Relaxed point defects in CuAl5S4Te4 (P1)

Each is one defect in a periodic cell, named by the atoms that it adds and removes. Nearby atoms may have rearranged, and its site needn't be the most stable one. Unless it was free, the lattice is the bulk crystal's, which may come from another functional.

One interstitial Cu atom (Al20Cu5S16Te16, charge +1), relaxed in r2SCAN+rVV10:
57
Lattice="0.0276 11.2314 0.0913 -11.2407 -0.0277 0.0247 5.5822 -5.5127 11.0758" pbc="T T T"
Al -5.644 0.123 0.111
Al -8.815 2.8 0.063
Al -2.475 2.797 0.071
Cu 0.01 5.547 0.058
Al -5.653 5.746 0.095
Al -2.458 8.365 0.107
Cu 0.063 11.158 0.171
S -10.003 1.439 1.39
S -1.292 4.128 1.385
S -10.001 7.044 1.416
S -1.319 9.735 1.432
Te -7.252 4.361 1.581
Te -7.213 9.907 1.634
Te -3.945 1.323 1.696
Te -3.947 6.884 1.715
Al -0.146 2.676 2.696
Al -0.159 8.278 2.717
Al -5.442 3.073 3.007
Al -5.418 8.616 3.043
Te 1.262 -1.158 3.964
Te 1.291 4.468 4.047
Te -7.08 1.378 4.131
S -4.121 -1.385 4.248
S -1.459 1.561 4.188
Te -7.054 6.956 4.228
S -1.458 7.158 4.233
S -4.128 4.281 4.343
Al 2.681 -2.645 5.541
Al -5.283 0.031 5.531
Al -0.444 0.092 5.532
Cu -2.81 -2.791 5.598
Cu -2.819 2.808 5.641
Al 2.763 3.013 5.635
Al -0.447 5.698 5.59
Al -5.322 5.621 5.7
S -1.562 -1.307 6.901
S -4.157 1.34 6.923
S -1.614 4.342 6.951
Te -6.893 -1.372 7.11
Te 1.151 1.609 7.094
S -4.139 7.009 7.065
Te 1.177 7.188 7.159
Te -6.76 4.109 7.3
Al -2.976 -0.113 8.184
Al -2.937 5.518 8.347
Cu -5.407 -3.015 8.506
Al 2.915 0.327 8.549
Al 2.972 5.867 8.546
Te -1.508 -3.93 9.579
Te -1.567 1.665 9.579
Te 1.336 -1.408 9.677
S -4.3 -1.325 9.678
S 4.293 -4.128 9.785
S 4.3 1.494 9.823
Te 1.352 4.226 9.762
S -4.272 4.387 9.792
Al -3.265 2.917 11.152

One interstitial Al atom (Al21Cu4S16Te16, charge +3), relaxed in r2SCAN+rVV10:
57
Lattice="0.0276 11.2314 0.0913 -11.2407 -0.0277 0.0247 5.5822 -5.5127 11.0758" pbc="T T T"
Al -5.578 0.087 0.068
Al -8.695 2.727 0.077
Al -2.485 2.84 0.058
Al -2.406 8.384 0.082
Cu -11.076 11.091 0.178
Cu -0.3 5.845 0.391
S -9.974 1.425 1.355
S -1.295 4.11 1.405
S -1.278 9.77 1.4
Te -7.214 4.373 1.538
S -9.952 7.063 1.457
Te -7.172 9.901 1.583
Te -3.877 1.287 1.652
Te -3.892 6.866 1.664
Al -0.097 2.667 2.691
Al -0.131 8.323 2.714
Al -5.381 3.066 2.936
Al -5.365 8.607 2.967
Te 1.347 -1.129 3.911
Te -7.034 1.36 4.042
Te 1.349 4.47 3.996
Te -7.004 6.929 4.14
S -4.056 -1.4 4.174
S -1.414 1.535 4.154
S -1.435 7.164 4.199
S -4.066 4.284 4.275
Al -5.167 0.086 5.394
Cu -2.746 -2.764 5.54
Al -0.366 0.087 5.488
Al -0.41 5.687 5.527
Al 2.708 8.505 5.528
Cu -2.785 2.792 5.576
Al -8.43 2.961 5.592
Al -5.327 5.559 5.607
S -1.469 -1.332 6.852
S -4.117 1.344 6.874
S -1.6 4.343 6.884
Te -6.897 -1.304 6.962
S -4.101 6.989 7.03
Te 1.219 1.598 7.06
Te 1.198 7.177 7.12
Te -6.699 4.056 7.25
Al -2.887 -0.11 8.061
Al -5.425 -2.978 8.374
Al -2.841 5.455 8.373
Al 2.989 5.808 8.418
Al 2.942 0.36 8.575
Te -1.423 -3.954 9.53
S -4.212 -1.467 9.55
Te -1.555 1.639 9.528
Te 1.363 -1.414 9.611
S 4.345 -4.122 9.694
Te 1.409 4.206 9.699
S -4.247 4.352 9.745
S 4.381 1.541 9.778
Al -0.027 0.241 11.119
Al -3.232 2.9 11.129

S in place of one Cu atom (Al20Cu3S17Te16, charge +1), relaxed in r2SCAN+rVV10:
56
Lattice="0.0276 11.2314 0.0913 -11.2407 -0.0277 0.0247 5.5822 -5.5127 11.0758" pbc="T T T"
Al -5.628 0.071 0.07
Al -2.525 8.274 0.123
S -10.569 11.102 0.218
Al -8.687 8.289 0.278
S -1.248 4.017 1.315
S -9.668 1.471 1.376
S -10.079 7.025 1.444
Te -7.249 4.366 1.546
S -1.62 9.599 1.616
Te -3.974 1.294 1.672
Te -3.964 6.752 1.698
Te -7.112 9.861 1.712
Al -0.156 2.609 2.668
Al -0.269 8.243 2.744
Al -5.469 3.017 2.978
Al -5.319 8.527 3.09
Te 1.25 -1.218 3.935
Te 1.339 4.373 3.985
Te -7.083 1.338 4.149
S -1.447 1.479 4.132
Te -7.044 6.919 4.22
S -1.512 7.058 4.225
S -4.086 -1.386 4.253
S -4.142 4.216 4.303
Al 2.738 -2.635 5.547
Al -0.413 0.047 5.519
Al -0.419 5.621 5.514
Al -5.309 -0.032 5.56
Cu -2.812 2.76 5.574
Al 2.806 2.975 5.667
Al -5.299 5.567 5.676
Cu -2.777 8.403 5.678
S -1.566 -1.311 6.891
S -4.151 1.344 6.878
S -1.56 4.261 6.906
S -4.155 6.986 6.981
Te 1.169 7.12 7.046
Te 1.17 1.564 7.084
Te -6.811 -1.473 7.166
Te -6.749 4.125 7.337
Al -2.8 5.662 8.123
Al -2.993 -0.101 8.156
Al 2.973 0.268 8.507
Al 2.91 5.878 8.555
Te -1.412 -3.907 9.505
Te -1.57 1.696 9.548
S 4.112 -3.95 9.595
Te 1.302 -1.393 9.628
S -4.3 -1.244 9.634
Te 1.328 4.161 9.727
S 4.296 1.479 9.822
S -3.888 4.477 9.964
Al -3.13 -2.571 10.953
Al 3.027 -2.754 11.081
Cu -5.633 -0.013 11.137
Al -0.08 0.224 11.107

S in place of one Al atom (Al19Cu4S17Te16, charge +3), relaxed in r2SCAN+rVV10:
56
Lattice="0.0276 11.2314 0.0913 -11.2407 -0.0277 0.0247 5.5822 -5.5127 11.0758" pbc="T T T"
Al -2.499 2.751 0.059
Al -5.586 5.765 0.108
Al -2.381 8.348 0.158
S -9.998 1.543 1.189
S -1.322 4.138 1.347
S -9.97 7.045 1.364
S -1.237 9.772 1.451
Te -7.219 9.96 1.566
Te -3.988 1.294 1.664
Te -7.22 4.567 1.767
Te -3.906 6.881 1.776
Al -0.189 2.75 2.684
Al -0.087 8.268 2.704
Al -5.434 3.036 3.012
Al -5.449 8.628 3.018
Te 1.331 -1.196 3.995
Te 1.316 4.458 4.018
Te -7.098 1.353 4.113
S -1.44 1.48 4.086
S -4.147 -1.394 4.235
S -1.443 7.165 4.188
S -4.08 4.203 4.329
Te -7.065 6.928 4.271
Al -0.403 0.084 5.505
Al -0.553 5.578 5.476
Al -5.342 -0.038 5.557
Cu -2.817 2.68 5.593
Al 2.764 2.974 5.637
Cu -2.787 8.42 5.638
Al 2.679 -2.608 5.698
Al -5.242 5.575 5.683
S -1.557 -1.335 6.833
S -4.159 1.267 6.938
S -1.591 4.201 6.891
S -4.092 6.974 6.975
Te 1.166 1.571 7.096
Te -6.782 -1.491 7.243
Te 1.092 6.97 7.221
Te -6.747 4.091 7.265
Al -2.93 -0.162 8.186
Al -2.895 5.503 8.192
Al 2.985 0.301 8.525
Al 3.024 5.752 8.669
Te -1.145 -3.945 9.172
Te -1.548 1.611 9.566
Te 1.36 -1.386 9.674
S 4.269 -4.103 9.759
S -4.337 -1.412 9.794
S 4.344 1.49 9.83
Te 1.392 4.076 9.773
S -4.173 4.473 9.765
Al 0.001 -5.442 11.08
S -3.258 -2.694 11.091
Cu -5.591 -0.013 11.1
Al -3.233 2.928 11.099
Cu -5.609 5.652 11.172

S in place of one Al atom (Al19Cu4S17Te16, charge +1), loosely relaxed in r2SCAN+rVV10:
56
Lattice="0.0276 11.2314 0.0913 -11.2407 -0.0277 0.0247 5.5822 -5.5127 11.0758" pbc="T T T"
S -5.624 0.166 0.082
Al -2.469 2.714 0.062
Cu -11.155 5.532 0.07
Al -5.64 5.701 0.13
Cu -11.197 11.123 0.121
S -10.003 1.412 1.348
S -1.284 4.114 1.329
S -9.921 7.054 1.393
S -1.279 9.692 1.388
Te -7.191 4.229 1.586
Te -7.256 10.059 1.629
Te -3.949 6.913 1.711
Te -3.769 1.18 1.838
Al -0.119 2.684 2.628
Al -0.11 8.253 2.689
Al -5.387 2.948 3.01
Al -5.417 8.661 3.021
Te 1.342 -1.2 3.958
Te 1.327 4.438 4.009
S -1.455 1.535 4.104
Te -7.063 6.966 4.144
Te -7.051 1.318 4.187
S -1.412 7.139 4.187
S -4.132 -1.387 4.274
S -4.087 4.233 4.268
Al -0.428 0.092 5.494
Al 2.761 -2.667 5.597
Al -5.302 -0.04 5.644
Cu -2.8 2.777 5.606
Al 2.798 3.007 5.621
Al -5.267 5.616 5.594
Al -0.413 5.676 5.555
Cu -2.748 8.403 5.648
S -1.539 -1.304 6.861
S -4.115 1.333 6.929
S -1.549 4.281 6.911
S -4.092 6.959 6.933
Te 1.198 1.601 7.115
Te -6.786 -1.538 7.241
Te -6.727 4.128 7.232
Te 1.186 7.151 7.15
Al -2.939 -0.115 8.201
Al -2.974 5.467 8.21
Al 2.977 0.219 8.53
Al 2.969 5.821 8.548
Te -1.609 -3.928 9.461
Te -1.501 1.647 9.593
Te 1.349 4.028 9.607
Te 1.328 -1.447 9.697
S -4.239 -1.259 9.694
S -4.269 4.365 9.726
S 4.241 -4.185 9.777
S 4.334 1.448 9.793
Al -3.27 -2.716 11.086
Al 3.156 2.81 11.132
Al -3.244 2.925 11.076

Te in place of one Cu atom (Al20Cu3S16Te17, charge +3), loosely relaxed in r2SCAN+rVV10:
56
Lattice="0.0276 11.2314 0.0913 -11.2407 -0.0277 0.0247 5.5822 -5.5127 11.0758" pbc="T T T"
Al -5.649 0.104 0.048
Al -2.552 2.841 0.095
Cu -11.215 5.53 0.069
Al -5.597 5.707 0.083
Al -8.654 8.274 0.136
Te -11.085 10.995 0.159
S -1.319 4.16 1.371
S -10.002 7.021 1.4
S -9.871 1.659 1.511
Te -7.183 4.333 1.598
S -1.482 9.56 1.556
Te -7.203 9.917 1.628
Te -3.936 1.252 1.656
Te -3.939 6.847 1.758
Al -0.227 2.792 2.782
Al -0.071 8.172 2.826
Al -5.415 2.975 3.015
Al -5.413 8.605 3.07
Te 1.286 -1.176 3.962
Te 1.368 4.474 4.032
S -4.088 -1.396 4.241
Te -7.057 1.299 4.156
S -1.472 1.511 4.151
Te -7.057 6.928 4.192
S -1.453 7.103 4.248
S -4.09 4.228 4.281
Al -0.437 0.067 5.531
Al 2.776 -2.63 5.558
Al -5.254 -0.031 5.594
Cu -2.809 2.774 5.607
Al 2.79 2.957 5.625
Al -5.277 5.58 5.624
Al -0.39 5.656 5.58
Cu -2.779 8.405 5.689
S -1.568 -1.321 6.891
S -4.137 1.355 6.926
S -1.51 4.241 6.91
S -4.13 6.943 6.973
Te 1.189 1.545 7.071
Te 1.18 7.213 7.124
Te -6.765 -1.522 7.214
Te -6.746 4.104 7.258
Al -2.863 5.52 8.144
Al -2.959 -0.095 8.187
Al 2.974 0.235 8.48
Al 2.96 5.856 8.454
Te -1.555 -3.971 9.531
Te -1.439 1.649 9.539
S 4.259 -3.953 9.633
Te 1.316 -1.442 9.623
S -4.097 4.058 9.573
S -4.284 -1.208 9.68
Te 1.363 4.216 9.696
S 4.297 1.469 9.787
Al -3.161 -2.546 11.036
Al 3.012 2.717 11.101

Te in place of one Cu atom (Al20Cu3S16Te17, charge +1), relaxed in r2SCAN+rVV10:
56
Lattice="0.0276 11.2314 0.0913 -11.2407 -0.0277 0.0247 5.5822 -5.5127 11.0758" pbc="T T T"
Al -5.651 0.098 0.062
Cu 0.004 5.54 0.05
Al -5.574 5.732 0.109
Al -8.739 8.353 0.125
Te -10.61 10.692 0.324
S -1.348 4.125 1.35
S -9.984 6.982 1.401
S -1.361 9.611 1.454
S -9.802 1.675 1.623
Te -7.167 4.344 1.587
Te -7.147 9.881 1.65
Te -3.953 1.266 1.652
Te -3.88 6.879 1.742
Al -0.215 2.78 2.745
Al -0.075 8.173 2.777
Al -5.425 2.98 3.001
Al -5.363 8.606 3.082
Te 1.282 -1.188 3.968
Te 1.328 4.509 4.026
S -1.469 1.522 4.149
Te -7.053 1.324 4.166
Te -7.052 6.961 4.194
S -1.464 7.126 4.211
S -4.08 -1.369 4.26
S -4.117 4.226 4.294
Al -0.449 0.07 5.525
Al 2.766 -2.62 5.584
Al -5.271 -0.003 5.602
Cu -2.807 2.778 5.614
Al 2.75 2.983 5.603
Al -5.313 5.576 5.631
Al -0.394 5.718 5.575
Cu -2.78 8.406 5.692
S -1.576 -1.311 6.894
S -4.122 1.353 6.942
S -1.494 4.266 6.881
S -4.127 6.923 6.953
Te 1.17 1.558 7.065
Te 1.13 7.251 7.131
Te -6.757 -1.492 7.191
Te -6.845 4.165 7.25
Al -2.919 5.449 8.128
Al -2.947 -0.095 8.224
Al 2.959 0.232 8.467
Al 2.918 5.958 8.528
S -4.127 3.874 9.373
Te -1.646 -4.036 9.573
S 4.154 -3.948 9.634
Te 1.297 -1.403 9.648
Te -1.45 1.636 9.604
S -4.287 -1.227 9.694
Te 1.327 4.218 9.681
S 4.284 1.465 9.774
Al 3.046 -2.725 11.09
Al -3.212 -2.562 11.099
Al 3.038 2.779 11.066

Te in place of one Al atom (Al19Cu4S16Te17, charge +1), loosely relaxed in r2SCAN+rVV10:
56
Lattice="0.0276 11.2314 0.0913 -11.2407 -0.0277 0.0247 5.5822 -5.5127 11.0758" pbc="T T T"
Al -2.44 2.731 0.106
Cu -11.171 5.565 0.115
Al -5.65 5.699 0.12
Cu -11.197 11.119 0.137
S -9.994 1.416 1.349
S -1.253 4.138 1.361
S -9.92 7.058 1.41
S -1.28 9.681 1.399
Te -7.182 4.182 1.542
Te -7.284 9.975 1.646
Te -3.94 6.888 1.699
Te -3.638 1.271 2.012
Al -0.081 2.698 2.647
Al -0.118 8.245 2.707
Al -5.376 2.975 3.032
Al -5.414 8.617 3.025
Te 1.319 -1.21 3.97
Te 1.344 4.448 4.04
Te -7.049 1.305 4.144
Te -7.092 6.961 4.137
S -1.374 1.589 4.181
S -1.423 7.127 4.2
S -4.141 -1.398 4.252
S -4.068 4.257 4.275
Al -0.407 0.074 5.51
Al 2.751 -2.672 5.605
Al -5.308 -0.043 5.621
Cu -2.79 2.805 5.624
Al 2.801 2.969 5.615
Al -5.311 5.596 5.565
Al -0.423 5.67 5.57
Cu -2.774 8.394 5.643
S -1.573 -1.294 6.847
S -4.123 1.337 6.901
S -1.555 4.295 6.949
S -4.165 6.953 6.888
Te 1.216 1.542 7.112
Te -6.761 -1.563 7.224
Te -6.721 4.099 7.225
Te 1.19 7.123 7.169
Al -2.963 -0.102 8.195
Al -3.031 5.488 8.179
Al 3.004 0.189 8.529
Al 2.999 5.797 8.538
Te -1.792 -3.797 9.31
Te 1.414 3.927 9.541
Te -1.486 1.653 9.563
Te 1.346 -1.455 9.724
S -4.3 -1.182 9.7
S -4.267 4.374 9.737
S 4.225 -4.197 9.803
S 4.347 1.436 9.789
Te 0.066 -5.232 11.066
Al -3.345 -2.68 11.051
Al 3.182 2.779 11.146
Al -3.253 2.898 11.057

Cu in place of one S atom (Al20Cu5S15Te16, charge +1), loosely relaxed in r2SCAN+rVV10:
56
Lattice="0.0276 11.2314 0.0913 -11.2407 -0.0277 0.0247 5.5822 -5.5127 11.0758" pbc="T T T"
Al -2.471 2.748 0.029
Al -5.649 0.164 0.085
Cu -11.199 5.532 0.106
Al -5.638 5.727 0.079
Al -2.439 8.338 0.107
S -9.962 1.39 1.336
S -1.303 4.097 1.375
S -9.959 7.07 1.381
S -1.293 9.745 1.391
Te -7.123 4.261 1.587
Te -7.223 9.946 1.599
Te -3.955 1.363 1.692
Te -3.941 6.849 1.732
Al -0.107 2.632 2.606
Al -0.091 8.328 2.664
Al -5.437 8.618 2.999
Al -5.215 3.238 3.203
Te 1.36 -1.162 3.976
Te 1.32 4.405 3.967
Te -6.939 1.429 4.132
S -1.4 1.378 4.061
Te -7.115 6.948 4.129
S -4.137 -1.396 4.21
S -1.411 7.208 4.155
Cu -3.592 4.269 4.757
Al -0.391 5.715 5.445
Al -0.379 0.008 5.547
Al 2.743 -2.658 5.588
Al -5.316 -0.07 5.58
Al 2.777 2.96 5.589
Al -5.394 5.648 5.624
Cu -2.799 8.422 5.64
Cu -2.554 2.224 5.755
S -1.949 4.379 6.499
S -1.572 -1.344 6.887
S -4.203 7.028 6.924
S -4.171 1.256 6.986
Te 1.173 1.591 7.078
Te 1.171 7.112 7.12
Te -6.799 -1.505 7.212
Te -6.778 4.095 7.246
Al -3.079 5.537 8.21
Al -2.944 -0.174 8.263
Al 2.96 0.262 8.506
Al 2.981 5.852 8.574
Te -1.541 -4 9.465
Te -1.514 1.68 9.544
S 4.281 -4.122 9.742
Te 1.337 -1.419 9.652
S -4.295 4.353 9.709
S -4.248 -1.273 9.764
S 4.294 1.467 9.814
Te 1.347 4.214 9.769
Al -3.204 -2.739 11.09
Al -3.238 2.935 11.094
Cu -5.62 5.634 11.176

Cu in place of one S atom (Al20Cu5S15Te16, charge -1), loosely relaxed in r2SCAN+rVV10:
56
Lattice="0.0276 11.2314 0.0913 -11.2407 -0.0277 0.0247 5.5822 -5.5127 11.0758" pbc="T T T"
Al -5.626 0.022 0.042
Al -2.488 2.641 0.047
Cu -11.204 5.505 0.079
Al -5.715 5.621 0.139
Al -2.482 8.271 0.127
Cu 0.013 11.132 0.096
S -10.013 1.42 1.317
S -1.321 4.062 1.332
S -9.96 6.993 1.419
S -1.292 9.637 1.41
Te -3.856 1.031 1.602
Te -7.137 4.117 1.624
Te -7.212 9.871 1.614
Te -4.017 6.773 1.799
Al -0.132 2.653 2.635
Al -0.108 8.231 2.722
Al -4.971 2.985 3.065
Al -5.503 8.551 3.111
Cu -3.861 4.906 3.788
Te 1.256 -1.153 3.967
Te 1.303 4.409 4.029
Te -6.93 1.37 4.093
S -1.477 1.561 4.127
S -1.44 7.12 4.228
S -4.161 -1.477 4.297
Te -7.13 6.938 4.286
Cu -2.938 2.901 5.376
Al -0.451 0.117 5.512
Al 2.687 -2.626 5.578
Al -5.332 -0.051 5.589
Al -8.339 2.965 5.608
Al -0.425 5.653 5.584
Al -4.908 5.878 5.61
Cu -2.817 8.34 5.772
S -4.126 1.352 6.834
S -1.76 4.327 6.828
S -1.565 -1.275 6.874
Te 1.227 1.591 7.024
Te -6.844 -1.494 7.22
Te -6.651 4.175 7.163
Te 1.174 7.126 7.169
S -4.154 7.165 7.302
Al -2.979 -0.079 8.179
Al -2.981 5.548 8.323
Al 2.926 0.245 8.52
Al 3.032 5.779 8.515
Te -1.49 -3.982 9.568
Te -1.509 1.636 9.593
S 4.283 -4.176 9.727
Te 1.334 -1.448 9.698
S -4.255 -1.231 9.688
Te 1.363 4.114 9.686
S 4.27 1.444 9.824
S -4.252 4.333 9.783
Al -3.237 -2.682 11.084
Al -3.24 2.878 11.146

Cu in place of one S atom (Al20Cu5S15Te16, charge -3), loosely relaxed in r2SCAN+rVV10:
56
Lattice="0.0276 11.2314 0.0913 -11.2407 -0.0277 0.0247 5.5822 -5.5127 11.0758" pbc="T T T"
Al -2.374 2.704 0.095
Al -5.773 5.176 0.775
S -1.102 9.859 1.198
Te -7.86 3.561 1.356
S -1.112 3.982 1.387
S -9.96 7.087 1.369
Te -7.226 10.062 1.551
Te -3.986 1.342 1.682
Te -3.869 7.074 1.663
Cu -9.897 0.915 1.802
Al -0.096 8.396 2.608
Al -5.452 3.442 2.706
Al -0.017 2.485 2.822
Al -5.353 8.746 2.977
Te 1.293 -0.987 3.865
Te -6.992 6.96 4.026
Te 1.321 4.519 4.089
Te -6.854 1.499 4.219
S -1.347 7.27 4.176
S -4.145 -1.323 4.331
S -1.565 1.602 4.32
S -4.08 4.217 4.382
Al -8.478 -2.62 5.413
Al -0.478 0.136 5.554
Al 2.776 2.993 5.607
Al -5.247 5.646 5.582
Al -0.364 5.797 5.569
Al -5.264 0.073 5.715
Cu -2.757 8.437 5.657
Cu -2.889 2.795 5.774
S -1.565 -1.287 6.904
S -1.463 4.319 6.861
S -4.081 6.951 6.948
S -4.09 1.329 7.13
Te 1.202 1.564 7.121
Te 1.179 7.377 7.087
Te -6.853 -1.49 7.151
Te -6.822 4.249 7.218
Al -2.851 5.461 8.174
Al -2.96 -0.2 8.367
Al 2.901 5.971 8.488
Al 2.927 0.218 8.591
Te -1.51 -3.948 9.342
S -4.137 4.176 9.542
S -4.411 -1.39 9.598
S 4.276 -4.153 9.71
Te 1.333 4.27 9.683
S 4.307 1.489 9.787
Te 1.392 -1.42 9.88
Te -1.383 1.305 9.935
Al -3.83 -3.386 10.795
Cu -5.248 5.796 10.908
Al -0.064 -5.247 11.055
Cu -5.564 -0.022 11.124
Al -3.133 2.876 11.074
Al 3.179 2.951 11.105

Cu in place of one S atom (Al20Cu5S15Te16, charge -2, atomic moments summing to 0.5 μB), loosely relaxed in r2SCAN+rVV10:
56
Lattice="0.0276 11.2314 0.0913 -11.2407 -0.0277 0.0247 5.5822 -5.5127 11.0758" pbc="T T T"
Al -2.414 2.698 0.068
Al -5.723 5.241 0.75
S -1.136 9.86 1.245
Te -7.8 3.637 1.375
S -1.097 3.932 1.358
S -9.979 7.078 1.376
Te -7.292 10.109 1.545
Te -4.001 1.335 1.668
Te -3.9 7.129 1.675
Cu -9.672 0.824 1.851
Al -0.128 8.36 2.616
Al -0.012 2.419 2.724
Al -5.414 3.466 2.684
Al -5.405 8.785 2.997
Te 1.269 -1.062 3.925
Te 1.314 4.435 4.044
Te -7.018 6.963 4.02
Te -6.85 1.525 4.195
S -1.515 1.539 4.243
S -1.356 7.239 4.194
S -4.155 -1.319 4.334
S -4.048 4.227 4.358
Al -8.438 -2.626 5.46
Al -0.373 5.724 5.538
Al -0.477 0.117 5.58
Al 2.78 2.976 5.615
Al -5.25 5.633 5.56
Al -5.267 0.091 5.704
Cu -2.839 2.77 5.722
Cu -2.767 8.432 5.655
S -1.577 -1.301 6.912
S -1.48 4.293 6.876
S -4.107 6.953 6.93
S -4.07 1.347 7.103
Te 1.19 1.568 7.126
Te 1.218 7.296 7.06
Te -6.831 -1.475 7.17
Te -6.792 4.209 7.211
Al -2.886 5.466 8.157
Al -2.956 -0.185 8.362
Al 2.958 5.941 8.493
Al 2.922 0.23 8.59
Te -1.573 -3.94 9.347
S -4.418 -1.377 9.605
S -4.179 4.276 9.623
S 4.309 -4.137 9.721
Te 1.326 4.288 9.674
Te 1.37 -1.409 9.849
S 4.286 1.496 9.812
Te -1.396 1.365 9.916
Cu -5.323 -5.388 10.935
Al -3.798 -3.289 10.858
Al -0.088 -5.235 11.04
Cu -5.572 -0.014 11.126
Al -3.175 2.883 11.077
Al 3.16 2.975 11.108

Cu in place of one Te atom (Al20Cu5S16Te15, charge +1), loosely relaxed in r2SCAN+rVV10:
56
Lattice="0.0276 11.2314 0.0913 -11.2407 -0.0277 0.0247 5.5822 -5.5127 11.0758" pbc="T T T"
Al -5.692 0.168 0.075
Al -2.49 2.742 0.062
Cu 0.023 5.587 0.104
Al -5.814 5.427 0.6
S -1.161 9.659 1.298
S -9.949 1.324 1.386
S -1.263 4.075 1.359
S -9.82 6.952 1.404
Te -7.193 9.896 1.604
Te -4.12 1.469 1.697
Te -3.902 6.887 1.738
Cu -7.54 5.116 2.383
Al -0.136 2.594 2.614
Al -0.03 8.239 2.652
Al -5.665 3.417 2.841
Al -5.336 8.654 2.998
Te 1.319 -1.167 3.945
Te 1.5 4.346 3.88
Te -7.023 1.433 4.05
S -1.431 1.511 4.118
S -1.329 7.122 4.146
S -4.084 -1.365 4.247
Te -6.962 6.961 4.214
S -4.132 4.23 4.281
Al -5.261 0.057 5.539
Al -0.422 0.064 5.502
Al -0.27 5.695 5.475
Al 2.741 -2.605 5.558
Cu -2.797 2.77 5.562
Al 2.824 2.912 5.649
Cu -2.726 8.375 5.61
Al -5.219 5.57 5.677
S -1.537 -1.352 6.848
S -1.445 4.27 6.779
S -4.07 1.333 6.931
S -4.035 6.936 6.966
Te 1.151 1.573 7.096
Te 1.23 7.176 7.135
Te -6.801 -1.442 7.16
Te -6.739 4.108 7.274
Al -2.8 5.448 8.147
Al -2.941 -0.187 8.182
Al 2.884 0.226 8.563
Al 3.015 5.85 8.558
Te -1.593 -3.908 9.513
S -4.313 -1.235 9.714
S -4.111 4.289 9.65
S 4.308 -4.13 9.784
Te 1.265 -1.424 9.816
Te -1.433 1.375 9.769
S 4.279 1.443 9.8
Te 1.343 4.245 9.764
Al -3.934 -3.246 10.514
Al 3.121 2.813 11.143
Al -3.127 2.854 11.077
Cu -5.437 5.597 11.068

Cu in place of one Te atom (Al20Cu5S16Te15, charge -1), loosely relaxed in r2SCAN+rVV10:
56
Lattice="0.0276 11.2314 0.0913 -11.2407 -0.0277 0.0247 5.5822 -5.5127 11.0758" pbc="T T T"
Al -5.669 0.185 0.055
Al -8.886 3.053 0.21
Al -5.743 5.227 0.637
S -10.069 1.368 1.265
S -1.287 4.072 1.334
S -1.299 9.704 1.341
S -9.983 7.029 1.378
Te -7.185 9.916 1.611
Te -3.971 1.359 1.67
Te -3.904 6.891 1.703
Cu -7.514 4.139 1.813
Al -0.133 2.586 2.603
Al -0.13 8.282 2.658
Al -5.333 3.44 2.775
Al -5.367 8.618 2.994
Te 1.304 -1.155 3.923
Te 1.393 4.395 3.907
Te -6.953 1.561 3.974
Te -7.001 6.877 4.108
S -1.421 1.532 4.168
S -1.376 7.156 4.202
S -4.128 -1.378 4.25
S -3.988 4.263 4.37
Al -8.475 -2.689 5.497
Al -5.274 0.101 5.512
Al -0.427 0.056 5.522
Al -0.336 5.689 5.527
Al 2.79 2.954 5.577
Cu -2.717 2.792 5.674
Al -5.219 5.6 5.651
Cu -2.765 8.4 5.658
S -1.578 -1.309 6.881
S -4.079 1.35 6.932
S -1.475 4.342 6.935
S -4.097 6.966 6.991
Te -6.823 -1.414 7.082
Te 1.163 1.58 7.076
Te 1.212 7.213 7.1
Te -6.778 4.123 7.225
Al -2.994 -0.158 8.258
Al -2.878 5.541 8.277
Al 2.894 0.231 8.536
Al 2.964 5.858 8.526
Te -1.586 -3.878 9.606
S -4.385 -1.335 9.595
S 4.312 -4.174 9.691
Te 1.31 4.225 9.719
S -4.16 4.277 9.701
Te 1.318 -1.455 9.77
S 4.267 1.463 9.775
Te -1.426 1.312 9.88
Al 3.165 -2.822 11.071
Cu -5.603 -0.016 11.106
Al 3.092 2.827 11.121
Al -3.161 2.853 11.116
Cu -5.591 5.543 11.113

Cu in place of one Te atom (Al20Cu5S16Te15, charge -3), loosely relaxed in r2SCAN+rVV10:
56
Lattice="0.0276 11.2314 0.0913 -11.2407 -0.0277 0.0247 5.5822 -5.5127 11.0758" pbc="T T T"
Al -2.522 2.746 0.034
Al -5.66 0.206 0.084
Al -2.488 8.326 0.099
Al -8.802 3.15 0.324
Al -6.116 5.358 0.506
S -10.048 1.378 1.259
S -1.274 4.077 1.331
S -9.974 7.062 1.334
S -1.298 9.714 1.374
Te -3.964 6.851 1.615
Te -7.181 9.882 1.583
Te -4.068 1.454 1.721
Cu -7.56 4.251 1.972
Al -0.102 2.592 2.588
Al -0.126 8.272 2.657
Al -5.661 3.412 2.995
Al -5.342 8.571 2.961
Te 1.49 4.371 3.836
Te 1.323 -1.183 3.937
Te -6.94 1.252 4.129
Te -6.998 6.89 4.124
S -4.089 -1.461 4.24
S -1.387 1.547 4.173
S -1.368 7.114 4.174
S -4.034 4.186 4.391
Al -8.454 -2.698 5.544
Al -0.386 0.075 5.527
Al -8.369 2.869 5.527
Al -0.325 5.596 5.479
Al -5.284 -0.104 5.589
Al -5.2 5.593 5.634
Cu -2.703 8.373 5.648
Cu -2.717 2.768 5.689
S -1.562 -1.283 6.87
S -4.121 1.293 6.882
S -1.488 4.325 6.975
S -4.066 6.961 6.974
Te 1.239 1.572 7.061
Te 1.181 7.188 7.087
Te -6.824 -1.545 7.227
Te -6.795 4.155 7.206
Al -2.969 -0.089 8.245
Al -2.882 5.546 8.306
Al 2.938 5.882 8.533
Al 2.911 0.195 8.574
Te -1.584 -3.87 9.633
S -4.293 -1.299 9.615
Te -1.474 1.621 9.575
S -4.25 4.373 9.72
S 4.228 -4.162 9.768
Te 1.272 -1.391 9.773
S 4.273 1.482 9.778
Te 1.335 4.243 9.755
Al -3.201 2.893 11.029
Cu -5.589 -0.013 11.085
Cu -5.64 5.6 11.17
